Relaxed structures: Ge/Al0.25Ga0.75As0.75P0.25 on Ge(110)

Each layer is strained to the substrate's lattice, and an alloy is one quasirandom cell.

Bulk Al0.25Ga0.75As0.75P0.25, strained in its (110) plane (4 Al, 12 As, 12 Ga and 4 P atoms), relaxed in r2SCAN+rVV10:
32
Lattice="7.9903 0 0 0 11.3 0 0 0 7.885" pbc="T T T"
Ga 0 0.036 1.027
P 1.98 4.239 1.003
P 6.007 4.242 1.003
Ga 0.002 5.606 1.026
Al 3.99 5.555 0.997
As 1.983 9.893 1
As 6.007 9.894 1.001
Ga 3.995 11.288 0.996
P 0 1.44 2.941
As 3.994 1.444 2.942
Ga 1.951 2.818 2.913
Ga 6.038 2.819 2.913
P 0 7.043 2.94
As 3.997 7.046 2.936
Ga 1.955 8.424 2.95
Al 6.038 8.426 2.95
Ga 3.996 0.01 4.919
Ga 0.001 0.056 4.882
As 1.981 4.239 4.915
As 6.01 4.242 4.915
Ga 3.992 5.632 4.918
Al 0.004 5.68 4.883
As 1.982 9.895 4.913
As 6.01 9.896 4.912
As 0.001 1.441 6.911
As 3.994 1.441 6.916
Ga 1.988 2.865 6.946
Ga 6.002 2.866 6.946
As 3.998 7.041 6.92
As 7.987 7.043 6.912
Ga 1.99 8.467 6.906
Al 6 8.475 6.905

A superlattice of the two layers (8 Al, 24 As, 24 Ga, 64 Ge and 8 P atoms), relaxed in r2SCAN:
128
Lattice="7.9903 0 0 0 11.3 0 0 0 31.7505" pbc="T T T"
Ge 3.999 0.035 1.049
Ge 7.986 0.026 1.04
Ge 2.001 4.27 0.982
Ge 5.989 4.271 0.98
Ge 0.001 5.677 1.04
Ge 3.995 5.686 1.044
Ge 2.001 9.926 0.989
Ge 5.988 9.917 0.98
Ge 0.001 1.509 2.994
Ge 3.994 1.511 3.003
Ge 1.998 2.923 3.018
Ge 5.993 2.921 3.015
Ge 3.997 7.16 3.003
Ge 7.988 7.158 2.997
Ge 1.998 8.569 3.017
Ge 5.993 8.577 3.016
Ge 0 0.086 4.995
Ge 3.995 0.085 4.998
Ge 1.997 4.323 5.018
Ge 5.993 4.322 5.017
Ge -0.001 5.736 4.995
Ge 3.996 5.734 4.997
Ge 1.997 9.971 5.015
Ge 5.993 9.972 5.017
Ge 0 1.497 6.997
Ge 3.995 1.497 6.998
Ge 1.997 2.91 7.015
Ge 5.993 2.909 7.015
Ge 0 7.144 6.998
Ge 3.996 7.144 6.996
Ge 1.997 8.557 7.01
Ge 5.993 8.558 7.011
Ge 0 0.084 8.996
Ge 3.995 0.082 8.993
Ge 1.997 4.317 9.019
Ge 5.993 4.317 9.018
Ge 0 5.732 8.998
Ge 3.995 5.732 8.994
Ge 1.997 9.971 9.006
Ge 5.993 9.971 9.007
Ge 0 1.488 11
Ge 3.995 1.488 10.993
Ge 1.998 2.901 11.021
Ge 5.992 2.902 11.021
Ge 0 7.149 10.992
Ge 3.995 7.15 10.984
Ge 1.998 8.564 11.008
Ge 5.992 8.564 11.008
Ge 0 0.094 13.009
Ge 3.995 0.101 13.002
Ge 2.002 4.332 13.014
Ge 5.988 4.332 13.015
Ge 0 5.736 12.986
Ge 3.995 5.752 12.981
Ge 1.999 9.976 13.014
Ge 5.991 9.975 13.013
Ge 0 1.462 15.038
Ge 3.994 1.461 15.038
Ge 1.992 2.883 15
Ge 5.997 2.882 15.002
Ge 3.995 7.049 15.044
Ge 0 7.062 15.028
Ge 1.999 8.474 14.954
Ge 5.991 8.474 14.952
Ga 3.996 11.25 16.942
Ga 7.989 0.007 16.983
P 1.974 4.18 16.988
P 6.014 4.181 16.989
Al 3.992 5.494 16.968
Ga 0 5.576 16.972
As 1.981 9.841 16.987
As 6.008 9.838 16.987
P 0 1.353 18.936
As 3.995 1.358 18.926
Ga 1.95 2.729 18.883
Ga 6.04 2.73 18.884
As 3.997 6.963 18.922
P 7.989 6.958 18.928
Ga 1.951 8.333 18.918
Al 6.039 8.334 18.919
As 1.981 4.162 20.877
As 6.01 4.165 20.878
Al 0.003 5.6 20.863
Ga 3.993 5.553 20.901
As 1.983 9.816 20.876
As 6.009 9.819 20.871
Ga 3.995 11.232 20.898
Ga 0.001 11.275 20.867
As 0.001 1.363 22.889
As 3.994 1.363 22.892
Ga 1.989 2.787 22.906
Ga 6.001 2.787 22.907
As 3.998 6.966 22.897
As 7.986 6.968 22.885
Ga 1.99 8.389 22.868
Al 6 8.398 22.865
P 1.982 4.164 24.841
P 6.006 4.166 24.841
As 1.984 9.814 24.846
As 6.007 9.814 24.845
Ga 0.001 5.527 24.876
Al 3.991 5.478 24.853
Ga 3.996 11.21 24.855
Ga 0 11.255 24.883
Ga 1.951 2.743 26.745
Ga 6.039 2.745 26.746
P 0.001 1.366 26.789
As 3.995 1.369 26.8
P 0 6.96 26.792
As 3.997 6.963 26.797
Ga 1.953 8.338 26.789
Al 6.039 8.339 26.786
As 1.977 4.151 28.743
As 6.014 4.158 28.742
Al 0.005 5.595 28.732
As 1.979 9.808 28.742
As 6.014 9.812 28.734
Ga 0.003 11.265 28.719
Ga 3.991 5.535 28.773
Ga 3.994 11.206 28.759
As 0.001 1.374 30.735
As 3.995 1.367 30.737
As 0.005 7.025 30.734
As 3.991 7.023 30.734
Ga 1.996 2.804 30.787
Ga 5.995 2.804 30.784
Ga 1.994 8.468 30.794
Al 5.998 8.45 30.764
